Relaxed structures: Fd-3m MgCu2(100) on P63/mmc Ti(0001)

3 cells of MgCu2(100) on 10 of Ti(0001), with [011] along [1-100]; the film is strained by +3.4% and −0.5% in the plane and −1.3% along its normal. The learned potential PET-MAD placed the film on the substrate, for up to three pairs of terminations. DFT then relaxed up to 6 Å on each side of the interface, with the rest of the substrate held and the rest of the film rigid, and the same atoms of each slab alone.

The interface (42 Cu, 21 Mg and 50 Ti atoms), relaxed in r2SCAN+rVV10:
113
Lattice="0 5.0749 0 -14.65 0 0 0 0 35.84" pbc="T T F"
Ti -13.194 0.847 6.955
Ti -10.264 0.847 6.955
Ti -7.334 0.847 6.955
Ti -4.404 0.847 6.955
Ti -1.474 0.847 6.955
Ti -11.729 3.385 6.955
Ti -8.799 3.385 6.955
Ti -5.869 3.385 6.955
Ti -2.939 3.385 6.955
Ti -0.009 3.385 6.955
Ti -11.72 1.69 9.127
Ti -8.79 1.69 9.127
Ti -5.86 1.69 9.127
Ti -2.93 1.69 9.127
Ti 0 1.69 9.127
Ti -13.185 4.228 9.127
Ti -10.255 4.228 9.127
Ti -7.325 4.228 9.127
Ti -4.395 4.228 9.127
Ti -1.465 4.228 9.127
Ti -13.185 0.846 11.486
Ti -10.255 0.846 11.486
Ti -7.325 0.846 11.486
Ti -4.395 0.846 11.486
Ti -1.465 0.846 11.486
Ti -11.72 3.383 11.486
Ti -8.79 3.383 11.486
Ti -5.86 3.383 11.486
Ti -2.93 3.383 11.486
Ti 0 3.383 11.486
Ti -8.793 1.629 13.83
Ti -11.671 1.738 13.833
Ti -5.897 1.733 13.838
Ti -2.892 1.708 13.786
Ti -0.041 1.72 13.79
Ti -13.148 4.19 13.795
Ti -4.433 4.198 13.782
Ti -10.3 4.269 13.813
Ti -7.277 4.256 13.794
Ti -1.459 4.32 13.873
Ti -13.245 0.844 15.942
Ti -8.774 3.391 15.944
Ti -4.319 0.826 15.95
Ti -14.601 3.414 16.019
Ti -2.992 3.408 15.995
Ti -10.297 0.847 16.104
Ti -7.295 0.827 16.075
Ti -1.458 0.96 16.117
Ti -11.688 3.357 16.124
Ti -5.878 3.353 16.108
Cu -9.906 4.419 18.067
Cu -7.516 4.4 18.063
Cu -5.029 4.683 18.069
Cu -12.383 4.775 18.067
Cu -2.647 4.816 18.06
Cu -0.12 4.878 18.054
Mg -8.712 1.972 18.707
Mg -13.574 2.223 18.707
Mg -3.84 2.177 18.709
Cu -11.113 0.828 19.724
Cu -6.296 0.801 19.71
Cu -11.188 3.365 19.75
Cu -1.377 3.47 19.665
Cu -1.389 0.934 19.75
Cu -6.237 3.342 19.759
Mg -8.708 4.591 20.558
Mg -13.595 4.709 20.555
Mg -3.822 4.686 20.559
Cu -12.379 2.103 21.411
Cu -9.92 2.107 21.41
Cu -7.495 2.088 21.408
Cu -5.038 2.087 21.41
Cu -2.607 2.184 21.402
Cu -0.157 2.184 21.4
Mg -11.15 4.658 22.274
Mg -6.265 4.653 22.275
Mg -1.383 4.677 22.268
Cu -13.591 0.857 23.14
Cu -8.708 0.857 23.14
Cu -3.825 0.857 23.14
Cu -13.591 3.394 23.139
Cu -8.708 3.394 23.139
Cu -3.825 3.394 23.139
Mg -11.15 2.123 23.962
Mg -6.267 2.123 23.962
Mg -1.384 2.123 23.962
Cu -12.365 4.662 24.825
Cu -9.931 4.661 24.826
Cu -7.481 4.662 24.825
Cu -5.048 4.661 24.826
Cu -2.598 4.662 24.825
Cu -0.165 4.661 24.826
Mg -13.591 2.124 25.677
Mg -8.708 2.124 25.677
Mg -3.825 2.124 25.677
Cu -11.152 0.856 26.535
Cu -6.269 0.856 26.535
Cu -1.385 0.856 26.535
Cu -11.151 3.392 26.532
Cu -6.267 3.392 26.532
Cu -1.384 3.392 26.532
Mg -13.594 4.66 27.328
Mg -8.71 4.66 27.328
Mg -3.827 4.66 27.328
Cu -12.383 2.125 28.22
Cu -9.914 2.129 28.218
Cu -7.499 2.125 28.22
Cu -5.03 2.129 28.218
Cu -2.616 2.125 28.22
Cu -0.147 2.129 28.218
Mg -11.155 4.659 28.968
Mg -6.272 4.659 28.968
Mg -1.388 4.659 28.968

The strained slab of Fd-3m MgCu2(100) alone (42 Cu and 21 Mg atoms), relaxed in r2SCAN+rVV10:
63
Lattice="0 5.0749 0 -14.65 0 0 0 0 24" pbc="T T F"
Cu -12.409 4.68 6.567
Cu -9.884 4.68 6.566
Cu -7.526 4.68 6.566
Cu -5.001 4.68 6.567
Cu -2.642 4.68 6.567
Cu -0.118 4.68 6.567
Mg -13.588 2.143 7.127
Mg -8.705 2.143 7.127
Mg -3.822 2.143 7.127
Cu -11.147 0.894 8.14
Cu -6.264 0.895 8.14
Cu -1.38 0.894 8.14
Cu -11.147 3.39 8.139
Cu -6.264 3.391 8.139
Cu -1.38 3.39 8.139
Mg -13.588 4.68 8.979
Mg -8.705 4.68 8.979
Mg -3.822 4.68 8.979
Cu -12.373 2.143 9.836
Cu -9.921 2.143 9.837
Cu -7.489 2.143 9.836
Cu -5.038 2.143 9.837
Cu -2.606 2.143 9.836
Cu -0.155 2.143 9.837
Mg -11.147 4.68 10.701
Mg -6.263 4.68 10.701
Mg -1.38 4.68 10.701
Cu -13.589 0.875 11.567
Cu -8.705 0.875 11.567
Cu -3.822 0.875 11.567
Cu -13.589 3.413 11.566
Cu -8.705 3.413 11.566
Cu -3.822 3.413 11.566
Mg -11.148 2.142 12.389
Mg -6.264 2.142 12.389
Mg -1.381 2.142 12.389
Cu -12.362 4.681 13.252
Cu -9.929 4.679 13.253
Cu -7.479 4.681 13.252
Cu -5.046 4.679 13.253
Cu -2.596 4.681 13.252
Cu -0.162 4.679 13.253
Mg -13.589 2.142 14.104
Mg -8.705 2.142 14.104
Mg -3.822 2.142 14.104
Cu -11.15 0.874 14.962
Cu -6.266 0.874 14.962
Cu -1.383 0.874 14.962
Cu -11.148 3.41 14.959
Cu -6.265 3.41 14.959
Cu -1.381 3.41 14.959
Mg -13.591 4.679 15.755
Mg -8.708 4.679 15.755
Mg -3.825 4.679 15.755
Cu -12.38 2.144 16.647
Cu -9.911 2.147 16.645
Cu -7.497 2.144 16.647
Cu -5.028 2.147 16.645
Cu -2.614 2.144 16.647
Cu -0.144 2.147 16.645
Mg -11.152 4.678 17.394
Mg -6.269 4.678 17.394
Mg -1.386 4.678 17.394

The interface (42 Cu, 21 Mg and 50 Ti atoms), relaxed in r2SCAN+rVV10:
113
Lattice="0 5.0749 0 -14.65 0 0 0 0 35.84" pbc="T T F"
Ti -13.194 0.847 7.14
Ti -10.264 0.847 7.14
Ti -7.334 0.847 7.14
Ti -4.404 0.847 7.14
Ti -1.474 0.847 7.14
Ti -11.729 3.385 7.14
Ti -8.799 3.385 7.14
Ti -5.869 3.385 7.14
Ti -2.939 3.385 7.14
Ti -0.009 3.385 7.14
Ti -11.72 1.69 9.311
Ti -8.79 1.69 9.311
Ti -5.86 1.69 9.311
Ti -2.93 1.69 9.311
Ti 0 1.69 9.311
Ti -13.185 4.228 9.311
Ti -10.255 4.228 9.311
Ti -7.325 4.228 9.311
Ti -4.395 4.228 9.311
Ti -1.465 4.228 9.311
Ti -13.185 0.846 11.67
Ti -10.255 0.846 11.67
Ti -7.325 0.846 11.67
Ti -4.395 0.846 11.67
Ti -1.465 0.846 11.67
Ti -11.72 3.383 11.67
Ti -8.79 3.383 11.67
Ti -5.86 3.383 11.67
Ti -2.93 3.383 11.67
Ti 0 3.383 11.67
Ti -8.873 1.589 13.974
Ti -2.851 1.59 13.971
Ti -11.662 1.713 13.973
Ti -0.063 1.712 13.971
Ti -5.864 1.825 13.994
Ti -7.25 4.248 13.964
Ti -4.475 4.245 13.964
Ti -10.318 4.264 13.953
Ti -1.408 4.264 13.951
Ti -13.189 4.113 14.247
Ti -8.716 3.286 16.012
Ti -3.011 3.285 16.009
Ti -7.29 0.909 16.133
Ti -4.433 0.912 16.128
Ti -13.191 1.135 16.168
Ti -11.412 3.215 16.346
Ti -0.321 3.209 16.341
Ti -10.346 0.692 16.363
Ti -1.387 0.686 16.366
Ti -5.866 3.456 16.407
Mg -13.202 4.343 18.198
Mg -8.345 4.629 18.304
Mg -3.417 4.617 18.302
Cu -9.538 2.127 18.443
Cu -2.224 2.115 18.439
Cu -14.442 1.781 18.532
Cu -11.966 1.784 18.534
Cu -7.092 2.142 18.5
Cu -4.671 2.128 18.5
Mg -10.789 4.486 19.6
Mg -0.972 4.48 19.595
Mg -5.882 4.658 19.585
Cu -13.207 0.649 20.445
Cu -13.207 3.095 20.437
Cu -3.424 0.845 20.458
Cu -8.34 0.852 20.46
Cu -8.318 3.27 20.462
Cu -3.446 3.263 20.461
Mg -10.769 1.962 21.2
Mg -0.997 1.958 21.197
Mg -5.883 2.078 21.198
Cu -14.431 4.476 22.132
Cu -11.986 4.477 22.133
Cu -9.548 4.549 22.134
Cu -2.218 4.545 22.132
Cu -7.103 4.581 22.132
Cu -4.663 4.578 22.131
Mg -13.208 1.972 22.991
Mg -8.326 2.009 22.999
Mg -3.439 2.008 22.998
Cu -10.767 0.729 23.853
Cu -5.883 0.729 23.853
Cu -1 0.729 23.853
Cu -10.767 3.266 23.854
Cu -5.883 3.266 23.854
Cu -1 3.266 23.854
Mg -13.207 4.534 24.669
Mg -8.323 4.534 24.669
Mg -3.44 4.534 24.669
Cu -14.428 1.995 25.547
Cu -9.545 1.995 25.547
Cu -4.661 1.995 25.547
Cu -11.981 1.998 25.551
Cu -7.098 1.998 25.551
Cu -2.215 1.998 25.551
Mg -10.764 4.532 26.377
Mg -5.881 4.532 26.377
Mg -0.997 4.532 26.377
Cu -13.208 0.735 27.226
Cu -8.325 0.735 27.226
Cu -3.441 0.735 27.226
Cu -13.208 3.26 27.226
Cu -8.325 3.26 27.226
Cu -3.441 3.26 27.226
Mg -10.759 1.997 28.147
Mg -5.876 1.997 28.147
Mg -0.993 1.997 28.147
Cu -14.467 4.534 28.805
Cu -11.942 4.534 28.8
Cu -9.584 4.534 28.805
Cu -7.058 4.534 28.8
Cu -4.701 4.534 28.805
Cu -2.175 4.534 28.8

The strained slab of Fd-3m MgCu2(100) alone (42 Cu and 21 Mg atoms), relaxed in r2SCAN+rVV10:
63
Lattice="0 5.0749 0 -14.65 0 0 0 0 24" pbc="T T F"
Mg -8.333 4.537 6.55
Mg -3.449 4.536 6.55
Mg -13.216 4.528 6.55
Cu -14.459 1.997 7.321
Cu -11.972 1.997 7.321
Cu -9.575 2 7.321
Cu -7.089 1.999 7.321
Cu -4.692 1.999 7.321
Cu -2.205 2 7.321
Mg -10.774 4.534 8.191
Mg -5.891 4.535 8.19
Mg -1.008 4.534 8.191
Cu -13.216 0.723 9.003
Cu -8.332 0.725 9.003
Cu -3.449 0.725 9.003
Cu -13.216 3.269 9.005
Cu -8.332 3.272 9.004
Cu -3.449 3.272 9.005
Mg -5.89 1.998 9.85
Mg -10.774 1.997 9.85
Mg -1.007 1.997 9.85
Cu -14.436 4.535 10.73
Cu -11.995 4.535 10.73
Cu -9.553 4.536 10.729
Cu -7.112 4.537 10.729
Cu -4.669 4.536 10.729
Cu -2.229 4.536 10.73
Mg -13.215 1.998 11.585
Mg -8.332 1.999 11.585
Mg -3.449 1.999 11.585
Cu -10.774 0.731 12.445
Cu -5.891 0.731 12.445
Cu -1.008 0.731 12.445
Cu -10.774 3.268 12.446
Cu -5.891 3.268 12.446
Cu -1.008 3.268 12.446
Mg -13.214 4.536 13.261
Mg -8.331 4.536 13.261
Mg -3.448 4.536 13.261
Cu -14.435 1.997 14.139
Cu -11.989 2 14.143
Cu -9.552 1.997 14.139
Cu -7.106 2 14.143
Cu -4.669 1.997 14.139
Cu -2.222 2 14.143
Mg -10.772 4.534 14.969
Mg -5.888 4.534 14.969
Mg -1.005 4.534 14.969
Cu -13.215 0.737 15.818
Cu -8.332 0.737 15.818
Cu -3.449 0.737 15.818
Cu -13.216 3.262 15.818
Cu -8.332 3.262 15.818
Cu -3.449 3.262 15.818
Mg -10.767 1.999 16.739
Mg -5.884 1.999 16.739
Mg -1 1.999 16.739
Cu -14.475 4.536 17.398
Cu -11.949 4.536 17.392
Cu -9.591 4.536 17.398
Cu -7.066 4.536 17.392
Cu -4.708 4.536 17.398
Cu -2.183 4.536 17.392
